Relaxed surfaces of Ca3Mg7Pd4 (C2/m)

Miller indices refer to the conventional cell with roughly a = 16.5 Å, b = 4.3 Å, c = 10.6 Å, beta = 124.5°. A slab's termination, or an adsorbate's site, needn't be the most stable one. Unless it was free, the lattice is the bulk crystal's, which may come from another functional.

A (312) slab (15 Ca, 35 Mg and 20 Pd atoms), relaxed in r2SCAN+rVV10:
70
Lattice="10.4178 0 0 -0.877 13.5371 0 0 0 25.9834" pbc="T T F"
Ca 7.121 10.663 7.687
Pd -0.334 10.21 8.046
Mg -0.813 12.766 8.123
Mg 1.964 11.414 8.369
Mg 9.043 7.905 8.538
Mg 2.457 1.161 8.669
Mg 2.328 4.385 8.677
Mg 5.613 7.85 8.843
Pd 4.327 10.172 8.897
Ca 2.088 8.023 8.959
Pd 0.162 5.757 9.242
Mg 4.986 3.023 9.316
Ca 4.605 13.092 9.583
Ca 7.5 5.253 9.702
Pd 4.394 5.642 9.782
Pd 7.604 12.616 9.844
Mg 7.921 1.686 9.944
Mg 0.118 0.537 10.709
Mg -0.097 3.642 10.713
Pd 1.665 12.91 10.699
Mg 6.217 10.505 10.756
Pd 7.521 8.086 10.86
Ca -0.6 10.558 10.904
Mg 2.981 10.53 11.139
Mg -0.451 7.091 11.278
Mg 2.259 5.686 11.466
Pd 5.806 1.817 11.593
Ca 2.799 2.24 11.778
Mg 5.133 4.419 12.021
Ca 4.69 7.83 11.956
Pd 1.725 8.288 12.181
Mg 7.848 3.208 12.691
Mg 3.563 13.169 12.734
Pd -0.101 2.009 12.872
Mg 7.617 6.361 12.992
Ca 7.178 13.129 12.992
Pd 4.916 10.712 13.112
Mg 0.375 13.089 13.249
Mg 7.385 9.514 13.293
Pd 3.09 4.433 13.802
Ca 0.125 4.891 14.028
Mg -0.318 8.303 13.963
Ca 2.016 10.482 14.206
Pd 9.427 10.904 14.39
Mg 2.556 7.036 14.518
Mg 5.267 5.63 14.705
Mg 1.835 2.191 14.844
Ca 5.416 2.163 15.079
Pd 7.712 4.635 15.123
Mg 9.016 2.216 15.228
Mg 4.913 9.079 15.27
Mg 4.697 12.184 15.274
Pd 2.273 13.349 15.285
Mg 7.313 11.035 16.039
Pd 7.629 0.106 16.139
Pd 0.422 7.079 16.202
Ca 7.734 7.468 16.281
Ca -0.667 13.167 16.4
Pd 4.654 6.964 16.741
Mg -0.171 9.698 16.668
Ca 2.727 4.698 17.024
Pd 0.488 2.549 17.086
Mg 9.62 4.871 17.14
Mg 2.488 8.336 17.307
Mg 2.359 11.561 17.315
Mg 6.19 4.816 17.445
Mg 2.851 1.308 17.614
Pd 5.15 2.512 17.938
Mg 4.751 13.493 17.86
Ca 8.112 2.058 18.297

A (31-3) slab (12 Ca, 28 Mg and 16 Pd atoms), relaxed in r2SCAN+rVV10 with the first 24 atoms held:
56
Lattice="10.4178 0 0 2.3627 10.7487 0 0 0 25.3633" pbc="T T F"
Pd 12.238 8.879 10.729
Ca 4.778 9.892 10.975
Mg 10.925 6.456 11.076
Ca 7.318 6.655 11.09
Mg 3.71 6.853 11.104
Ca 9.857 3.418 11.205
Pd 2.397 4.43 11.45
Pd 6.855 3.339 11.62
Mg 4.755 1.617 11.703
Mg 9.846 9.069 11.964
Mg 9.979 0.257 12.442
Mg 2.057 2.193 12.921
Mg 7.148 9.645 13.181
Pd 5.049 7.923 13.265
Pd 9.507 6.832 13.435
Ca 2.046 7.845 13.68
Mg 8.193 4.409 13.781
Ca 4.586 4.608 13.795
Mg 11.396 4.806 13.809
Ca 7.126 1.371 13.91
Pd 10.083 2.383 14.156
Pd 4.123 1.292 14.325
Mg 4.387 10.319 14.409
Mg 7.115 7.022 14.669
Mg 7.599 6.227 7.51
Mg 10.037 3.087 7.746
Pd 8.069 1.297 8.046
Ca 5.089 1.202 8.189
Pd 2.312 0.111 8.309
Mg 3.432 8.454 8.425
Mg 6.4 8.795 8.43
Ca 2.154 5.387 8.463
Ca 9.994 8.734 8.646
Pd 5.218 6.417 8.826
Pd 9.599 5.415 8.948
Mg 7.401 3.712 9.012
Mg 10.222 0.336 9.175
Mg 2.246 2.304 9.751
Mg 4.771 4.231 10.238
Mg 7.496 0.966 10.504
Pd 7.799 9.963 10.486
Mg 9.643 8.944 15.168
Mg 9.733 0.186 15.728
Pd 2.308 5.874 15.899
Mg 4.479 7.597 15.887
Pd 6.708 4.828 16.139
Ca 1.901 2.508 16.23
Mg 5.484 2.46 16.431
Ca 9.834 5.844 16.403
Mg 8.465 2.81 16.501
Pd 7.23 0.416 16.578
Ca 6.804 10.103 16.715
Pd 3.827 9.987 16.877
Mg 1.86 8.195 17.156
Mg 4.244 5.01 17.351
Mg 6.841 6.733 17.838

A (111) slab (18 Ca, 42 Mg and 24 Pd atoms), relaxed in r2SCAN+rVV10:
84
Lattice="11.0053 0 0 -5.1357 15.745 0 0 0 25.5102" pbc="T T F"
Mg 5.808 2.948 7.764
Mg 8.042 0.793 7.902
Ca 0.282 5.329 7.937
Ca 3.238 13.217 7.896
Mg -0.163 8.646 7.994
Mg 6.501 13.177 8.234
Mg 3.544 5.276 8.282
Mg -0.095 1.983 8.4
Mg 2.758 9.871 8.413
Pd 2 7.444 9.046
Pd 4.993 15.316 9.016
Pd 5.933 5.053 9.312
Pd -2.114 13.019 9.339
Pd 4.811 11.276 9.448
Ca 2.627 0.242 9.508
Pd 5.906 0.901 9.471
Pd 1.863 3.397 9.525
Ca 5.504 8.065 9.498
Pd -2.205 8.654 9.677
Mg 8.332 6.091 9.811
Mg 0.295 14.053 9.794
Mg -3.522 10.905 10.159
Mg 4.536 3.047 10.428
Ca 7.826 2.9 10.524
Ca -0.274 10.798 10.488
Mg 2.835 15.319 10.699
Mg -0.127 7.416 10.768
Mg -0.161 4.261 11.027
Mg 2.798 12.135 10.959
Mg -0.335 1.03 11.3
Mg 2.582 8.921 11.303
Ca 5.922 13.572 11.318
Ca 2.914 5.734 11.379
Mg 6.109 5.534 11.882
Mg -1.929 13.415 11.863
Mg 5.172 10.402 11.977
Mg 2.173 2.545 12.076
Pd 8.797 5.247 12.433
Pd 0.759 13.122 12.364
Pd 4.774 7.822 12.575
Pd -3.289 15.692 12.588
Ca 5.171 0.482 12.755
Ca 8.106 8.354 12.755
Pd 8.496 1.017 12.922
Pd 0.433 8.886 12.935
Pd 4.449 3.586 13.147
Pd -3.589 11.462 13.077
Mg 3.034 14.164 13.434
Mg 0.035 6.306 13.533
Mg 7.136 3.294 13.647
Mg -0.902 11.175 13.628
Ca 2.294 10.974 14.131
Ca -0.715 3.137 14.192
Mg 2.625 7.788 14.207
Mg 5.542 15.679 14.21
Mg 5.368 12.448 14.483
Mg 2.409 4.574 14.551
Mg 5.335 9.293 14.742
Mg 2.373 1.39 14.812
Ca 5.481 5.91 15.023
Ca -2.619 13.809 14.986
Mg 0.671 13.662 15.082
Mg 8.729 5.804 15.351
Mg 4.912 2.656 15.716
Mg -3.125 10.618 15.699
Pd 7.412 8.055 15.833
Pd 4.437 0.063 16.039
Ca 7.716 0.722 16.002
Ca -0.297 8.644 16.012
Pd 3.344 13.311 15.985
Pd 0.397 5.433 16.062
Pd 7.321 3.69 16.171
Pd -0.726 11.656 16.198
Pd 0.215 1.393 16.495
Pd 3.207 9.265 16.465
Mg 2.449 6.838 17.097
Mg 5.302 14.726 17.11
Mg 1.663 11.433 17.228
Mg 9.711 3.532 17.276
Mg 5.371 8.063 17.516
Mg 2.301 0.171 17.609
Ca 1.969 3.492 17.614
Ca 4.925 11.379 17.573
Mg -0.601 13.76 17.746

A (001) slab (12 Ca, 28 Mg and 16 Pd atoms), relaxed in r2SCAN+rVV10:
56
Lattice="4.3556 0 0 0 16.2292 0 0 0 32.1632" pbc="T T F"
Mg 0 13.561 7.528
Mg 0 0.347 8.265
Mg 2.178 8.243 8.359
Ca 2.178 11.385 9.149
Ca 0 3.415 9.154
Mg 2.178 14.832 9.347
Pd 2.178 1.247 9.528
Mg 0 6.668 9.497
Pd 0 9.258 9.534
Pd 0 13.409 10.154
Pd 2.178 5.366 10.32
Mg 2.178 2.92 11.609
Mg 0 11.017 11.59
Ca 0 0.064 11.779
Ca 2.178 8.158 11.83
Mg 2.178 13.362 11.898
Mg 0 5.218 11.993
Pd 2.178 10.965 13.347
Pd 0 2.824 13.376
Pd 0 6.973 14.129
Pd 2.178 15.073 14.103
Mg 2.178 1.492 14.241
Mg 0 9.632 14.241
Ca 2.178 4.862 14.322
Ca 0 12.991 14.289
Mg 2.178 7.908 15.444
Mg 0 16.012 15.45
Mg 0 2.93 16.092
Mg 2.178 11.072 16.071
Mg 0 6.095 16.719
Mg 2.178 14.219 16.713
Ca 0 9.14 17.841
Ca 2.178 1.012 17.874
Mg 2.178 4.371 17.922
Mg 0 12.51 17.923
Pd 2.178 7.03 18.034
Pd 0 15.159 18.06
Pd 0 3.037 18.817
Pd 2.178 11.178 18.788
Mg 2.178 8.784 20.171
Mg 0 0.641 20.266
Ca 0 5.845 20.333
Ca 2.178 13.938 20.384
Mg 2.178 2.985 20.573
Mg 0 11.082 20.554
Pd 0 8.637 21.843
Pd 2.178 0.593 22.009
Pd 2.178 4.744 22.629
Pd 0 12.755 22.636
Mg 2.178 7.334 22.666
Mg 0 15.4 22.816
Ca 0 2.617 23.015
Ca 2.178 10.587 23.009
Mg 0 5.759 23.805
Mg 2.178 13.655 23.898
Mg 2.178 0.441 24.636

A (001) slab (6 Ca, 14 Mg and 8 Pd atoms), relaxed in r2SCAN+rVV10 with the first 13 atoms held:
28
Lattice="4.3556 0 0 -2.1778 8.1146 0 0 0 31.5244" pbc="T T F"
Ca 0 0 11.796
Mg 0 5.237 11.963
Pd 0 2.811 13.352
Pd 0 6.955 14.12
Mg 2.178 1.493 14.249
Ca 2.178 4.854 14.308
Mg 2.178 7.897 15.443
Mg 0 2.944 16.082
Mg 0 6.105 16.72
Ca 2.178 1.034 17.855
Mg 2.178 4.394 17.914
Pd 2.178 7.047 18.043
Pd 0 3.077 18.811
Mg 2.178 5.35 7.569
Mg 0 0.251 8.256
Ca 0 3.269 9.243
Mg 0 6.651 9.368
Pd 2.178 1.15 9.559
Pd 2.178 5.272 10.212
Mg 2.178 2.874 11.633
Mg 0 0.682 20.201
Ca 0 5.852 20.355
Mg 2.178 2.986 20.574
Pd 2.178 0.537 21.867
Pd 2.178 4.714 22.632
Mg 2.178 7.34 22.711
Ca 0 2.539 23.026
Mg 0 5.693 23.796

A (40-1) slab (18 Ca, 42 Mg and 24 Pd atoms), relaxed in r2SCAN+rVV10:
84
Lattice="4.3556 0 0 0 35.0595 0 0 0 26.9235" pbc="T T F"
Ca 2.178 6.172 7.757
Ca 0 23.74 7.857
Ca 0 0.099 7.997
Mg 0 14.71 8.317
Mg 0 3.473 8.426
Mg 2.178 32.267 8.441
Mg 2.178 21.056 8.465
Mg 0 8.419 8.776
Mg 2.178 26.003 8.897
Pd 2.178 1.935 9.142
Mg 2.178 12.566 9.199
Pd 0 19.736 9.299
Pd 2.178 9.877 9.378
Mg 0 30.107 9.374
Pd 0 27.44 9.523
Pd 0 5.848 9.663
Pd 2.178 15.221 9.771
Pd 2.178 23.445 9.777
Pd 0 32.829 9.861
Mg 0 17.094 10.126
Mg 2.178 34.551 10.449
Mg 2.178 4.387 10.46
Mg 0 10.687 10.51
Mg 0 22.014 10.567
Mg 2.178 28.214 10.706
Ca 2.178 19.362 11.222
Ca 0 1.793 11.275
Ca 0 14.03 11.535
Ca 2.178 7.921 11.55
Ca 0 25.452 11.682
Ca 2.178 31.526 11.728
Mg 0 5.253 12.345
Mg 2.178 11.409 12.359
Mg 2.178 16.266 12.391
Mg 2.178 22.831 12.471
Mg 0 28.93 12.561
Mg 0 33.778 12.568
Pd 0 17.95 12.879
Pd 2.178 0.416 13.059
Pd 0 9.949 13.071
Pd 2.178 27.476 13.267
Mg 2.178 3.111 13.462
Mg 0 20.641 13.462
Pd 2.178 13.807 13.656
Pd 2.178 5.807 13.864
Pd 0 31.333 13.852
Pd 0 23.333 14.045
Mg 0 7.504 14.355
Mg 0 12.353 14.363
Mg 2.178 18.451 14.453
Mg 2.178 25.016 14.533
Mg 0 0.97 14.578
Mg 2.178 29.873 14.564
Ca 2.178 9.757 15.195
Ca 0 15.83 15.241
Ca 0 27.252 15.389
Ca 2.178 33.361 15.373
Ca 0 4.43 15.648
Ca 2.178 21.92 15.702
Mg 2.178 13.068 16.218
Mg 0 19.269 16.356
Mg 0 30.595 16.413
Mg 2.178 1.836 16.463
Mg 2.178 6.731 16.475
Mg 0 24.188 16.798
Pd 0 8.453 17.063
Pd 2.178 17.837 17.146
Pd 2.178 26.061 17.153
Pd 0 0.375 17.26
Pd 0 13.842 17.4
Mg 0 11.175 17.55
Pd 2.178 31.406 17.546
Pd 0 21.547 17.625
Mg 2.178 28.716 17.725
Pd 2.178 4.288 17.781
Mg 2.178 15.279 18.026
Mg 0 32.863 18.148
Mg 0 2.75 18.498
Mg 2.178 9.015 18.482
Mg 2.178 20.226 18.458
Mg 0 26.572 18.606
Ca 0 6.124 18.927
Ca 0 17.542 19.067
Ca 2.178 0.051 19.166

A (20-1) slab (6 Ca, 14 Mg and 8 Pd atoms), relaxed in r2SCAN+rVV10 with the first 10 atoms held:
28
Lattice="4.3556 0 0 2.1778 8.8562 0 0 0 29.3721" pbc="T T F"
Mg 2.178 5.625 12.595
Pd 2.178 8.355 12.764
Ca 2.178 2.04 13.302
Pd 4.356 4.582 13.839
Mg 4.356 7.312 14.008
Mg 4.356 0.042 15.364
Ca 2.178 5.292 15.826
Mg 4.356 2.926 16.045
Pd 2.178 1.241 16.413
Mg 4.356 7.489 17.229
Mg 4.356 6.853 7.539
Ca 4.356 3.279 7.954
Mg 2.178 0.812 8.34
Pd 2.178 8.071 8.638
Mg 2.178 5.463 9.278
Pd 2.178 2.884 10.042
Mg 4.356 1.169 10.578
Ca 4.356 7.595 10.796
Mg 4.356 4.034 11.217
Pd 4.356 4.87 17.987
Mg 2.178 3.203 18.391
Ca 4.356 0.848 18.724
Mg 2.178 6.129 19.063
Mg 4.356 7.803 20.64
Pd 2.178 1.703 20.674
Ca 4.356 4.153 20.964
Pd 2.178 6.754 21.523
Mg 4.356 0.669 21.95

A (20-3) slab (24 Ca, 56 Mg and 32 Pd atoms), relaxed in r2SCAN+rVV10:
112
Lattice="4.3556 0 0 0 40.6988 0 0 0 28.6922" pbc="T T F"
Mg 0 6.321 7.324
Mg 2.178 26.748 7.346
Ca 0 0.021 7.985
Mg 2.178 8.483 7.989
Mg 0 28.904 8.02
Ca 2.178 16.573 8.341
Ca 0 36.909 8.291
Mg 2.178 3.278 8.535
Mg 0 23.757 8.551
Pd 2.178 5.981 8.696
Pd 0 26.413 8.715
Mg 0 13.907 9.235
Pd 2.178 38.837 9.193
Mg 2.178 34.246 9.254
Pd 0 8.265 9.419
Pd 0 18.252 9.405
Pd 2.178 28.663 9.459
Mg 0 5.103 9.946
Ca 2.178 11.179 9.904
Mg 0 20.914 9.926
Ca 0 31.56 9.949
Pd 0 2.201 10.002
Pd 2.178 22.659 10.019
Mg 2.178 25.515 9.974
Mg 2.178 0.559 10.352
Mg 2.178 18.652 10.796
Mg 0 38.966 10.803
Mg 2.178 36.796 11.054
Mg 0 16.351 11.155
Ca 2.178 7.378 11.291
Ca 0 27.767 11.333
Mg 2.178 14.305 11.429
Mg 0 34.69 11.42
Pd 0 12.68 11.612
Pd 2.178 33.045 11.644
Ca 2.178 3.513 11.771
Ca 0 23.85 11.755
Mg 0 9.937 11.976
Mg 2.178 30.307 12.036
Mg 2.178 21.309 12.391
Mg 0 0.948 12.5
Pd 0 5.434 12.656
Pd 2.178 25.797 12.672
Pd 0 37.027 12.732
Pd 2.178 16.647 12.765
Mg 2.178 11.989 13.224
Ca 0 18.714 13.344
Mg 0 32.349 13.253
Ca 2.178 39.051 13.403
Pd 2.178 9.277 13.658
Pd 0 29.621 13.733
Mg 0 7.719 14
Mg 2.178 28.065 14.034
Mg 2.178 5.639 14.248
Mg 0 25.996 14.258
Ca 2.178 35.075 14.336
Mg 0 3.45 14.444
Ca 0 14.712 14.356
Mg 2.178 23.792 14.434
Mg 2.178 1.37 14.692
Mg 0 21.723 14.659
Pd 2.178 20.167 14.96
Pd 0 40.511 15.034
Ca 0 10.736 15.289
Ca 2.178 31.073 15.348
Mg 2.178 17.439 15.439
Mg 0 37.799 15.468
Pd 0 33.141 15.927
Pd 2.178 3.655 16.037
Pd 2.178 12.761 15.96
Pd 0 23.99 16.02
Mg 2.178 8.141 16.192
Mg 0 28.479 16.302
Mg 0 19.48 16.656
Mg 2.178 39.85 16.716
Ca 0 5.576 16.921
Ca 2.178 25.938 16.937
Pd 0 16.742 17.048
Pd 2.178 37.108 17.08
Mg 2.178 15.097 17.272
Mg 0 35.483 17.263
Ca 0 1.711 17.401
Ca 2.178 22.021 17.359
Mg 2.178 33.437 17.537
Mg 0 12.991 17.638
Mg 2.178 10.822 17.889
Mg 0 31.136 17.896
Mg 0 8.53 18.341
Mg 2.178 3.986 18.746
Pd 2.178 6.888 18.691
Ca 2.178 18.228 18.743
Mg 0 24.273 18.718
Pd 0 27.128 18.673
Mg 2.178 28.874 18.767
Ca 0 38.608 18.788
Pd 0 21.124 19.234
Pd 2.178 0.824 19.273
Pd 2.178 31.536 19.287
Mg 0 15.542 19.438
Pd 0 10.951 19.499
Mg 2.178 35.88 19.457
Pd 0 3.108 19.996
Pd 2.178 23.375 19.977
Mg 2.178 26.03 20.142
Mg 0 5.811 20.157
Ca 2.178 12.878 20.402
Ca 0 33.214 20.351
Mg 0 0.606 20.703
Ca 2.178 9.067 20.707
Mg 2.178 20.883 20.673
Mg 0 23.04 21.346
Mg 2.178 2.768 21.368

A (40-1) slab (9 Ca, 21 Mg and 12 Pd atoms), relaxed in r2SCAN+rVV10 with the first 16 atoms held:
42
Lattice="4.3556 0 0 2.1778 17.5298 0 0 0 26.6688" pbc="T T F"
Ca 4.356 1.776 11.223
Ca 2.178 7.918 11.478
Ca 4.356 14.059 11.733
Mg 4.356 5.207 12.426
Mg 2.178 11.439 12.452
Mg 2.178 16.273 12.596
Pd 2.178 0.415 13.022
Pd 4.356 9.949 13.097
Mg 2.178 3.111 13.462
Pd 2.178 13.804 13.827
Pd 2.178 5.808 13.901
Mg 4.356 7.48 14.327
Mg 4.356 1.016 14.498
Mg 4.356 12.314 14.471
Ca 2.178 9.693 15.191
Ca 4.356 15.835 15.446
Ca 2.178 6.198 7.785
Ca 4.356 0.13 7.959
Mg 4.356 3.511 8.426
Mg 4.356 14.769 8.424
Mg 4.356 8.476 8.762
Pd 2.178 1.97 9.112
Mg 2.178 12.633 9.329
Pd 2.178 9.926 9.365
Pd 4.356 5.886 9.709
Pd 2.178 15.344 9.851
Mg 4.356 17.042 10.417
Mg 2.178 4.4 10.479
Mg 4.356 10.719 10.555
Ca 4.356 4.427 15.662
Mg 2.178 1.768 16.387
Mg 2.178 13.04 16.368
Mg 2.178 6.674 16.634
Pd 4.356 8.503 16.973
Pd 4.356 0.318 17.205
Pd 2.178 4.077 17.601
Mg 4.356 11.142 17.592
Pd 4.356 13.831 17.55
Mg 2.178 15.278 18.167
Mg 4.356 2.748 18.434
Mg 2.178 9.024 18.437
Ca 2.178 0.064 19.122

A (11-1) slab (18 Ca, 42 Mg and 24 Pd atoms), relaxed in r2SCAN+rVV10:
84
Lattice="11.2742 0 0 1.1163 13.3855 0 0 0 27.1785" pbc="T T F"
Ca 11.397 4.175 7.676
Ca 0.927 9.469 7.798
Ca 1.171 13.338 8.12
Mg 8.941 13.09 8.288
Mg 8.777 9.421 8.523
Mg 2.797 6.5 8.558
Mg 2.745 2.225 8.653
Pd 9.01 5.099 8.926
Mg 8.981 2.381 9.042
Mg 4.162 9.33 9.029
Pd 3.682 12.004 8.964
Pd 10.532 11.29 9.241
Pd 4.105 4.365 9.321
Mg 4.805 0 9.4
Mg 10.919 6.868 9.535
Pd 0.333 2.291 9.908
Mg 6.695 4.085 9.97
Pd 6.626 9.343 10.038
Pd 1.892 8.28 10.292
Pd 6.927 1.224 10.378
Mg 7.817 6.979 10.394
Mg 1.702 11.034 10.448
Mg 1.85 4.477 10.583
Mg 8.1 11.515 10.609
Mg 1.906 0.311 10.836
Ca 9.815 4.262 11.471
Ca 4.502 6.775 11.569
Ca 10.432 9.438 11.585
Ca 4.772 11.047 11.643
Ca 9.613 0.13 11.674
Ca 4.347 2.724 11.713
Mg 1.036 6.716 12.37
Mg 6.074 0.061 12.629
Pd 7.081 5.37 12.561
Mg 7.184 9.128 12.557
Mg 0.96 2.398 12.658
Mg 7.392 2.636 12.838
Mg 2.292 9.345 12.929
Pd 2.168 12.177 12.878
Pd 2.518 4.628 13.187
Pd 8.695 11.334 13.222
Mg 9.253 6.845 13.388
Mg 3.169 0.269 13.791
Pd 9.904 2.485 13.991
Pd 4.843 9.165 13.956
Mg 11.245 11.155 14.25
Mg 5.029 4.478 14.341
Pd 11.37 8.322 14.301
Mg 11.461 4.716 14.521
Mg 6.347 7.053 14.549
Pd 5.34 1.744 14.618
Mg 6.354 11.371 14.621
Mg 0.111 0.398 14.808
Ca 8.074 4.389 15.466
Ca 2.809 6.984 15.505
Ca 8.766 9.452 15.535
Ca 7.92 0.338 15.609
Ca 3.106 11.062 15.594
Ca 2.606 2.852 15.708
Mg 10.516 6.803 16.343
Mg 10.571 2.636 16.595
Mg 5.438 8.985 16.57
Mg 11.836 9.466 16.731
Mg 4.605 0.135 16.784
Pd 5.494 5.889 16.801
Pd 11.646 12.219 16.886
Pd 6.912 11.157 17.141
Mg 5.727 3.028 17.209
Pd 0.814 4.823 17.271
Mg 1.502 0.246 17.643
Mg 7.616 7.113 17.778
Pd 8.317 2.749 17.858
Pd 3.006 9.209 17.938
Mg 3.44 4.733 18.136
Mg 9.376 11.17 18.15
Pd 9.856 8.495 18.214
Pd 3.411 2.015 18.253
Mg 9.677 4.888 18.525
Mg 9.625 0.614 18.62
Mg 4.761 11.078 18.656
Mg 4.597 7.41 18.891
Ca 1.093 7.161 19.059
Ca 1.336 11.031 19.38
Ca 1.025 2.939 19.502

A (51-3) slab (15 Ca, 35 Mg and 20 Pd atoms), relaxed in r2SCAN+rVV10 with the first 23 atoms held:
70
Lattice="9.12 0 0 -0.6188 13.5658 0 0 0 27.0643" pbc="T T F"
Mg 3.559 6.608 11.336
Mg 7.379 10.382 11.517
Ca 4.923 1.354 11.567
Mg 4.579 9.426 11.674
Pd 5.223 11.992 12.208
Ca 7.04 6.897 12.407
Pd 8.857 1.803 12.606
Mg 0.381 4.368 13.141
Ca 0.037 12.44 13.248
Mg 6.7 3.412 13.298
Mg 1.401 7.186 13.479
Pd -0.132 9.428 13.545
Mg 2.269 1.839 13.632
Pd 4.052 7.816 13.719
Mg 2.519 10.057 13.784
Mg 6.958 0.265 13.966
Ca 3.883 4.803 14.016
Mg 3.539 12.875 14.123
Pd 4.802 1.875 14.657
Ca 6 10.346 14.856
Pd 7.817 5.252 15.055
Mg 8.461 7.817 15.589
Ca 8.736 2.323 15.696
Ca 9.066 0.354 7.918
Pd 1.257 8.4 8.136
Mg 1.857 11.015 8.2
Ca 2.045 5.487 8.269
Mg 3.565 0.391 8.417
Mg 8.153 9.915 8.451
Mg 3.84 8.56 8.609
Pd 1.975 2.5 8.784
Mg 4.64 3.148 8.796
Pd 6.244 0.982 9.005
Ca 5.341 11.612 9.118
Mg 5.562 6.032 9.184
Mg 8.359 7.007 9.199
Pd 6.222 8.557 9.771
Pd 0.078 11.935 10.017
Ca 8.088 3.408 10.098
Mg 1.489 0.895 10.763
Ca 1.145 9.015 10.84
Mg 2.477 3.746 11.037
Pd 0.907 5.942 11.036
Mg 7.134 13.526 10.95
Mg 2.668 11.984 11.139
Pd 5.146 4.374 11.192
Mg 5.68 6.867 15.751
Mg 0.352 10.632 15.944
Pd 7.874 12.84 16.042
Mg 1.243 5.25 16.09
Pd 3.009 11.298 16.224
Mg 1.442 13.495 16.212
Mg 5.9 3.724 16.368
Ca 2.763 8.227 16.4
Mg 3.129 2.792 16.628
Pd 3.788 5.403 17.078
Ca 5.578 0.273 17.176
Pd 6.815 8.67 17.496
Mg 4.666 10.235 18.058
Mg 7.451 11.193 18.068
Pd 7.538 2.659 18.207
Ca 7.716 5.612 18.168
Mg 9.023 0.475 18.421
Pd 2.487 1.054 18.465
Mg 0.059 8.664 18.665
Mg 0.975 3.245 18.809
Mg 4.869 7.341 18.758
Mg 2.043 6.208 18.988
Ca 1.826 11.692 18.971
Pd 2.649 8.807 19.108

A (100) slab (6 Ca, 14 Mg and 8 Pd atoms), relaxed in r2SCAN+rVV10 with the first 10 atoms held:
28
Lattice="4.3556 0 0 0 10.3989 0 0 0 27.1201" pbc="T T F"
Ca 2.178 6.029 11.778
Mg 2.178 2.702 11.89
Mg 0 8.726 12.113
Pd 2.178 10.35 12.085
Pd 0 4.085 12.921
Mg 2.178 8.742 14.199
Ca 0 1.21 14.357
Mg 0 6.41 14.357
Mg 2.178 4.078 14.515
Pd 0 8.735 15.792
Mg 0 2.925 7.462
Mg 2.178 0.667 7.578
Mg 0 8.758 7.738
Ca 2.178 5.831 8.082
Pd 2.178 2.963 9.02
Pd 0 7.096 9.822
Mg 2.178 8.745 9.914
Ca 0 0.986 10.187
Mg 0 4.279 10.162
Mg 0 4.039 16.601
Pd 2.178 2.497 16.738
Mg 2.178 10.196 16.765
Ca 2.178 6.863 16.948
Pd 0 5.736 18.583
Ca 0 1.446 18.694
Mg 0 8.481 18.732
Mg 2.178 4.241 18.84
Pd 2.178 9.861 19.272
